Relaxed point defects in BaSrTi2O6 (I4mm)

Each is one defect in a periodic cell, named by the atoms that it adds and removes. Nearby atoms may have rearranged, and its site needn't be the most stable one. Unless it was free, the lattice is the bulk crystal's, which may come from another functional.

Ti in place of one O atom (Ba6O35Sr6Ti13, charge +4), loosely relaxed in r2SCAN:
60
Lattice="2.7871 -8.3613 -4.0103 8.3613 -2.7871 4.0103 -2.7871 -8.3613 4.0103" pbc="T T T"
Ti 2.826 -11.232 -1.988
O 4.143 -9.739 -1.973
O 6.921 -9.722 -1.983
O 1.408 -9.654 -1.948
Ti 3.052 -5.265 -1.468
Sr 2.821 -8.417 -0.057
O 8.299 -11.295 -0.029
O 2.789 -11.191 0.04
Ba 5.576 -11.158 -0.032
Ba 0.086 -11.009 0.005
Sr 7.908 -8.365 -0.02
O 5.426 -8.297 -0.023
O 0.147 -2.889 -0.035
O 5.702 -14.009 0.149
Sr 2.984 -13.929 0.115
O -0.063 -8.25 0.131
Ba 5.632 -5.574 0.1
O 2.673 -5.835 0.238
Sr 2.845 -2.665 0.177
O 9.619 -9.707 1.605
O 1.163 -15.095 1.736
Ti 8.328 -11.224 1.845
Ti 2.778 -16.769 1.938
O 4.161 -15.316 2.028
O 4.232 -12.525 2.049
Ti 2.888 -11.057 2.011
O 6.905 -9.811 1.96
O 1.477 -9.661 2.008
O 4.187 -9.741 1.993
Ti 0.159 -8.417 2.014
Ti 5.576 -8.364 1.985
O 6.991 -7.04 1.993
O 6.946 -4.293 2.02
O 4.096 -4.214 1.964
Ti 5.501 -13.847 2.086
O 7.003 -12.648 2.052
O 4.182 -6.983 2.129
Ti 2.848 -5.608 2.138
O 1.339 -4.204 2.101
O 1.446 -12.344 2.154
O 1.222 -6.913 2.22
O 7.16 -15.814 2.905
O -1.812 -6.369 3.069
Sr 5.654 -5.537 3.88
O 5.559 -13.92 4.034
Sr 5.615 -11.179 3.953
O 2.831 -11.133 4.019
O 5.577 -8.465 3.981
Ba 8.377 -8.397 3.959
Ba 8.369 -3.103 3.957
O -0.043 -8.446 4.053
Ba 2.78 -8.38 4.065
Ti 7.891 -17.107 4.48
O 7.089 -15.47 5.804
Ti 5.6 -8.258 5.837
O 6.845 -6.812 5.827
Ti 5.673 -13.985 5.963
O 6.958 -12.553 5.992
Ti 2.905 -11.171 5.96
O 4.234 -9.909 5.962

Ti in place of one O atom (Ba6O35Sr6Ti13, charge +6), loosely relaxed in r2SCAN:
60
Lattice="2.7871 -8.3613 -4.0103 8.3613 -2.7871 4.0103 -2.7871 -8.3613 4.0103" pbc="T T T"
Ti 2.848 -11.185 -2.108
O 1.448 -12.409 -2.033
O 1.576 -9.47 -1.895
O 4.061 -9.507 -1.86
O 1.476 -4.163 -1.922
Ti 5.69 -8.375 -1.721
Ti 2.803 -7.928 -1.66
O 2.866 -6.464 -0.457
O 0.08 -13.763 -0.06
O 8.316 -11.285 -0.053
Sr 2.816 -13.851 -0.042
Ba 5.541 -11.159 0.03
Ba 0.106 -11.052 -0.043
O 0.137 -8.283 -0.022
Ba 0.147 -5.576 0.006
Ba 5.538 -5.644 0.049
O 0.066 -2.71 0.027
O 5.595 -13.893 0.057
O 5.6 -8.348 0.077
O 2.81 -11.147 0.199
Sr 2.88 -8.599 0.844
O 1.494 -15.46 1.508
O 9.823 -9.749 1.547
Ti 0.039 -13.711 1.794
Ti 8.27 -11.182 1.818
Ti -0.007 -8.346 1.754
O 4.128 -4.23 1.891
Ti 5.502 -2.901 1.916
O 4.055 -1.421 1.919
O 4.179 -15.369 1.977
O 7.007 -15.293 1.977
O 7.001 -12.535 2.043
O 7.074 -9.727 1.988
O 1.456 -4.116 1.97
Ti 5.637 -14.004 2.103
O 4.216 -12.593 2.11
Ti 2.913 -11.29 2.073
O 4.227 -6.977 2.149
O 7.045 -6.982 2.06
O -1.303 -6.918 2.101
O 1.419 -12.57 2.151
O 4.312 -9.832 2.205
Ti 5.704 -8.378 2.191
O 1.409 -6.949 2.154
O 1.279 -9.682 2.269
Ti 2.822 -5.637 2.282
Sr 5.652 -16.734 3.988
O 5.62 -14.039 4.025
Sr 5.563 -11.18 3.986
Sr 0.04 -11.145 3.965
Sr 5.637 -5.628 4.013
O 2.805 -11.179 4.08
O 5.708 -8.365 4.058
Ba 2.838 -8.411 4.151
Ti 5.561 -13.95 5.95
O 4.157 -12.611 5.946
O 6.976 -12.5 5.943
O 4.205 -9.702 6.03
Ti 5.614 -8.37 6.014
Ba 5.536 -11.209 7.63

Ti in place of one O atom (Ba6O35Sr6Ti13, charge +3, atomic moments summing to 1 μB), loosely relaxed in r2SCAN:
60
Lattice="2.7871 -8.3613 -4.0103 8.3613 -2.7871 4.0103 -2.7871 -8.3613 4.0103" pbc="T T T"
Ti 2.883 -11.164 -2.071
O 4.181 -9.793 -1.975
O 1.436 -9.747 -2.01
O 4.153 -6.958 -2.015
O 6.928 -9.763 -1.921
Ti 2.989 -5.536 -1.775
Ba 0.062 -5.589 -0.081
Ba 5.557 -11.175 0.046
Ba 0.13 -11.036 0.017
Sr 2.837 -8.416 0.032
O 0.155 -8.315 0.037
O 0.152 -2.883 0.028
Ba 0.107 -0.148 -0.02
O 5.666 -13.986 0.134
Sr 2.912 -13.936 0.055
O 8.265 -11.3 0.072
O 2.81 -11.157 0.116
O 5.333 -8.359 0.079
Sr 7.599 -8.309 0.065
O 2.703 -5.61 0.078
Ba 5.582 -5.52 0.1
O 9.753 -9.679 1.609
Ti 2.744 -16.712 1.925
Ti 8.418 -11.146 1.905
Ti 2.863 -11.123 1.992
O -1.344 -9.846 2
Ti 0.134 -8.349 1.956
O -1.355 -4.186 2.014
O 4.169 -4.193 2.041
O 4.118 -15.351 2.069
Ti 5.61 -13.908 2.086
O 4.195 -12.574 2.068
O 6.972 -12.596 2.119
O 4.171 -9.793 2.114
O 6.928 -9.778 2.053
O 1.438 -9.747 2.114
Ti 5.479 -8.337 2.106
O 1.37 -6.96 2.136
O 4.12 -6.973 2.084
O 6.903 -6.988 2.069
Ti 2.822 -5.561 2.11
O 1.387 -4.219 2.14
O 7.001 -4.202 2.112
Ti 5.602 -2.761 2.056
O 1.394 -12.504 2.156
O 6.985 -15.484 2.517
Ti 7.255 -16.768 4.021
Sr 5.652 -11.179 3.967
Sr 5.638 -5.529 3.989
O 5.482 -13.876 4.076
Sr 0.103 -11.075 4.084
O -0.003 -8.388 4.065
Ba 2.796 -8.358 4.149
O 5.461 -8.353 4.053
O 2.9 -11.106 4.197
O 7 -15.506 5.59
Ti 5.621 -13.893 5.947
Ti 5.834 -8.367 5.892
O 6.972 -9.811 5.999
O 4.16 -9.682 6.52

Ti in place of one O atom (Ba6O35Sr6Ti13, charge +5, atomic moments summing to 0.9 μB), loosely relaxed in r2SCAN:
60
Lattice="2.7871 -8.3613 -4.0103 8.3613 -2.7871 4.0103 -2.7871 -8.3613 4.0103" pbc="T T T"
Ti 2.862 -11.229 -2.01
O 6.929 -9.733 -1.956
O 4.144 -9.736 -1.947
O 1.419 -9.645 -1.936
Ti 3.001 -5.257 -1.475
O 8.266 -11.387 -0.018
Ba 5.572 -11.172 -0.016
Ba 0.084 -11.006 0.009
Sr 2.825 -8.431 -0.013
O 5.423 -8.285 -0.02
Sr 7.891 -8.305 -0.008
O 0.191 -2.901 -0.029
Ba 0.048 -0.32 -0.037
Sr 2.985 -13.957 0.089
O 5.693 -14.012 0.142
O 2.768 -11.231 0.086
O -0.053 -8.252 0.136
Ba 5.615 -5.563 0.104
O 2.69 -5.792 0.205
Sr 2.861 -2.668 0.191
O 9.594 -9.728 1.456
O 1.08 -14.963 1.616
Ti 8.332 -11.246 1.822
Ti 2.823 -16.789 1.955
O 4.141 -15.327 2.029
Ti 2.887 -11.075 1.99
O 4.179 -9.757 1.993
O 6.908 -9.8 1.952
O 1.485 -9.665 2.028
Ti 0.165 -8.422 2.013
Ti 5.578 -8.382 1.98
O 6.986 -7.039 2.015
O 6.995 -4.302 2.037
O 4.095 -4.229 1.972
Ti 5.502 -13.846 2.097
O 6.982 -12.648 2.078
O 4.211 -12.548 2.066
O 4.173 -6.992 2.122
O 1.338 -4.207 2.113
O 1.244 -6.919 2.192
Ti 2.867 -5.616 2.17
O 1.399 -12.301 2.33
O 7.166 -15.784 2.848
O -1.808 -6.368 2.995
Ba 8.383 -8.403 3.944
Sr 5.639 -5.539 3.865
O 5.547 -13.95 4.034
Sr 5.621 -11.177 3.954
O 5.568 -8.504 3.978
O 2.905 -11.105 4.103
O -0.036 -8.439 4.074
Ba 2.798 -8.379 4.073
Ti 7.849 -17.106 4.351
O 7.136 -15.569 5.673
Ti 5.64 -8.188 5.79
O 6.857 -6.78 5.794
Ti 5.621 -13.934 5.965
O 6.974 -12.578 5.992
Ti 2.894 -11.14 5.99
O 4.188 -9.87 6.173

Ti in place of one Ba atom (Ba5O36Sr6Ti13, charge +2), loosely relaxed in r2SCAN:
60
Lattice="2.7871 -8.3613 -4.0103 8.3613 -2.7871 4.0103 -2.7871 -8.3613 4.0103" pbc="T T T"
Ti 2.826 -11.023 -2.054
O 1.415 -12.597 -1.929
O 4.203 -9.751 -1.871
O 7.045 -9.735 -1.878
O 1.393 -6.954 -1.871
O 4.196 -6.952 -1.92
O 1.407 -4.114 -1.867
O 1.408 -9.753 -1.813
Sr 2.776 -13.913 0.006
Ba 5.578 -11.158 0.024
Ba 0.003 -11.141 0.023
Sr 2.812 -8.356 -0.046
Sr 8.361 -8.418 -0.006
Ba -0.004 -5.571 0.018
Ba 5.577 -5.57 0.023
Sr 2.736 -2.788 -0.021
O -0.038 -13.925 0.121
O 5.572 -13.935 0.101
O 2.795 -11.17 0.118
O 8.526 -11.199 0.098
O 5.573 -8.337 0.117
O 2.8 -5.603 0.134
O -0.04 -2.628 0.108
O -0.077 -8.335 0.164
Ti 2.733 -16.685 1.938
Ti 0.013 -14.026 1.946
Ti 8.441 -11.15 1.939
Ti 5.557 -13.937 1.959
O 6.993 -12.568 2.048
Ti 2.766 -11.197 1.962
O 6.99 -9.749 2.024
Ti 0.087 -8.355 2
Ti 5.531 -8.378 1.961
Ti 8.37 -5.694 1.974
Ti 2.778 -5.552 1.981
O 1.423 -4.151 2.035
Ti 5.475 -2.767 1.965
O 6.947 -15.414 2.094
O 4.171 -15.325 2.061
O 1.392 -12.542 2.087
O 4.196 -12.533 2.094
O 1.321 -9.774 2.097
O 4.174 -9.755 2.067
O 4.167 -6.977 2.113
O 1.303 -6.924 2.127
O 6.942 -6.894 2.135
O 4.248 -4.2 2.108
O -1.566 -7.145 2.317
Sr 5.621 -11.141 3.804
Ba 2.799 -8.356 4.038
Sr 5.579 -5.541 4.022
O 5.589 -13.933 4.132
O 2.811 -11.13 4.133
O 0.003 -8.417 4.127
O 5.591 -8.456 4.16
Ti 5.604 -8.267 6.006
O 4.333 -12.398 6.145
O 6.805 -12.39 6.223
O 4.334 -9.921 6.241
Ti 5.516 -11.214 7.02

Ti in place of one Ba atom (Ba5O36Sr6Ti13, charge +1, atomic moments summing to 0.9 μB), loosely relaxed in r2SCAN:
60
Lattice="2.7871 -8.3613 -4.0103 8.3613 -2.7871 4.0103 -2.7871 -8.3613 4.0103" pbc="T T T"
Ti 2.822 -11.036 -2.058
O 1.402 -12.581 -1.918
O 1.392 -9.763 -1.855
O 4.2 -9.758 -1.884
O 7.019 -9.744 -1.903
O 1.383 -6.955 -1.879
O 4.192 -6.955 -1.905
O 1.399 -4.137 -1.89
Sr 2.812 -8.356 -0.053
Sr 2.778 -13.926 -0.011
Ba -0.002 -11.14 0.037
Ba 5.581 -11.146 0.027
Sr 8.363 -8.413 -0.021
Ba 0 -5.575 0.032
Ba 5.577 -5.57 0.025
Sr 2.742 -2.783 -0.03
O -0.02 -13.943 0.115
O 5.579 -13.939 0.105
O 2.787 -11.159 0.122
O 8.427 -11.168 0.107
O -0.048 -8.353 0.148
O 5.573 -8.346 0.118
O 2.793 -5.597 0.129
O -0.013 -2.729 0.116
Ti 2.739 -16.688 1.938
Ti 0.013 -14.02 1.944
Ti 8.433 -11.142 1.938
Ti 5.568 -13.931 1.967
Ti 2.774 -11.19 1.97
Ti 0.082 -8.36 1.99
Ti 5.544 -8.375 1.968
Ti 8.37 -5.667 1.98
Ti 2.785 -5.55 1.982
Ti 5.503 -2.765 1.971
O 6.948 -15.39 2.107
O 4.171 -15.332 2.07
O 6.973 -12.565 2.068
O 1.387 -12.545 2.086
O 4.19 -12.537 2.091
O 1.343 -9.774 2.108
O 4.173 -9.761 2.078
O 6.975 -9.75 2.062
O 4.172 -6.975 2.111
O 1.336 -6.946 2.119
O 6.947 -6.916 2.12
O 1.413 -4.17 2.069
O 4.231 -4.197 2.098
O -1.5 -9.651 2.208
O 7.072 -4.083 2.197
O -1.497 -7.076 2.25
Sr 5.607 -11.143 3.845
Sr 5.601 -5.523 4.003
O 5.577 -13.922 4.132
O 2.818 -11.144 4.132
O -0.01 -8.39 4.122
Ba 2.802 -8.364 4.051
O 5.584 -8.421 4.145
Ti 5.6 -8.274 5.997
O 4.285 -9.863 6.227
Ti 5.561 -11.164 7.025

Ti in place of one Sr atom (Ba6O36Sr5Ti13, charge +2), loosely relaxed in r2SCAN:
60
Lattice="2.7871 -8.3613 -4.0103 8.3613 -2.7871 4.0103 -2.7871 -8.3613 4.0103" pbc="T T T"
Ti 2.82 -11.238 -2.053
O 1.39 -12.487 -1.987
O 6.845 -9.785 -1.973
O 1.474 -9.634 -1.971
Ti 5.593 -8.371 -1.993
O 1.474 -7.085 -1.965
O 1.405 -4.236 -1.982
O 3.926 -9.579 -1.646
O 3.93 -7.145 -1.633
Ti 2.465 -8.362 -0.97
Sr 2.825 -13.901 -0.011
Ba 0.026 -11.138 0.026
Ba 5.515 -11.132 0.035
Ba 0.023 -5.585 0.031
Ba 5.554 -5.6 0.048
O 0.144 -13.987 0.105
O 2.726 -11.177 0.141
O 8.296 -11.123 0.098
O 0.693 -8.358 0.112
O 2.725 -5.538 0.142
O 0.148 -2.735 0.101
O 5.642 -13.91 0.158
O 5.762 -8.376 0.16
Ti 8.208 -11.138 1.913
O 4.073 -15.316 2.044
Ti 5.546 -13.923 1.999
Ti 0.054 -13.848 1.962
Ti 2.814 -11.069 1.974
Ti 0.115 -8.362 1.984
Ti 5.533 -8.33 1.974
Ti 2.803 -5.634 1.97
Ti 5.543 -2.833 1.965
O 6.941 -15.361 2.148
O 1.416 -12.614 2.113
O 4.205 -12.54 2.106
O 4.217 -9.78 2.123
O 4.214 -6.941 2.114
O 4.181 -4.19 2.091
O 6.954 -4.199 2.099
O 1.402 -4.115 2.124
O 6.991 -12.53 2.182
O 6.993 -9.785 2.215
O 6.982 -6.943 2.159
O 1.359 -9.833 2.269
O 1.358 -6.884 2.276
Sr 5.595 -16.693 3.986
Sr 0.038 -11.18 3.99
Sr 5.484 -11.153 4.047
Sr 5.556 -5.607 3.979
O 5.538 -13.982 4.113
O 2.813 -11.174 4.137
Ba 2.788 -8.357 4.066
O 5.546 -8.333 4.122
O -0.113 -8.356 4.165
O 7.016 -12.503 5.929
O 7.005 -9.792 5.944
Ti 5.563 -13.949 5.97
Ti 5.553 -8.37 5.962
O 4.141 -9.737 6.11
Ba 5.605 -11.147 7.869

Ti in place of one Sr atom (Ba6O36Sr5Ti13, charge +1, atomic moments summing to 0.9 μB), loosely relaxed in r2SCAN:
60
Lattice="2.7871 -8.3613 -4.0103 8.3613 -2.7871 4.0103 -2.7871 -8.3613 4.0103" pbc="T T T"
O 1.39 -12.509 -1.977
Ti 2.811 -11.223 -2.05
O 6.885 -9.778 -1.956
O 1.4 -4.219 -1.97
O 1.461 -9.683 -1.921
O 1.46 -7.041 -1.928
O 4.003 -9.622 -1.708
O 4.005 -7.108 -1.707
Ti 2.596 -8.367 -0.952
Sr 2.824 -13.913 -0.012
Ba 0.026 -11.135 0.025
Ba 5.535 -11.13 0.036
Ba 0.022 -5.586 0.027
Ba 5.556 -5.596 0.045
O 0.118 -13.967 0.102
O 5.628 -13.912 0.145
O 2.744 -11.18 0.132
O 8.319 -11.137 0.113
O 0.404 -8.36 0.083
O 2.741 -5.552 0.132
O 0.121 -2.753 0.102
O 5.735 -8.368 0.156
Ti 0.095 -8.357 1.936
Ti 2.818 -16.727 2
O 4.101 -15.319 2.047
Ti 0.038 -13.862 1.964
Ti 5.56 -13.92 1.996
Ti 2.812 -11.073 1.969
Ti 8.26 -11.134 1.96
Ti 5.544 -8.333 1.976
Ti 2.806 -5.63 1.965
Ti 5.557 -2.819 1.978
O 6.941 -15.357 2.139
O 1.403 -12.598 2.114
O 4.196 -12.541 2.104
O 4.215 -9.783 2.128
O 4.214 -6.932 2.132
O 4.174 -4.185 2.088
O 6.95 -4.201 2.105
O 1.396 -4.133 2.12
O 6.974 -12.529 2.16
O 1.352 -9.822 2.232
O 6.98 -9.782 2.185
O 1.352 -6.9 2.236
O 6.975 -6.948 2.156
Sr 5.595 -16.705 3.999
Sr 0.037 -11.165 3.989
Sr 5.514 -11.147 4.041
Ba 2.789 -8.358 4.046
Sr 5.565 -5.589 3.99
O 5.539 -13.978 4.113
O 2.813 -11.167 4.138
O 5.549 -8.345 4.125
O -0.087 -8.366 4.165
Ti 5.575 -13.935 5.978
O 6.984 -12.522 5.974
O 6.979 -9.783 5.988
Ti 5.562 -8.371 5.973
O 4.142 -9.74 6.118
Ba 5.588 -11.146 7.933
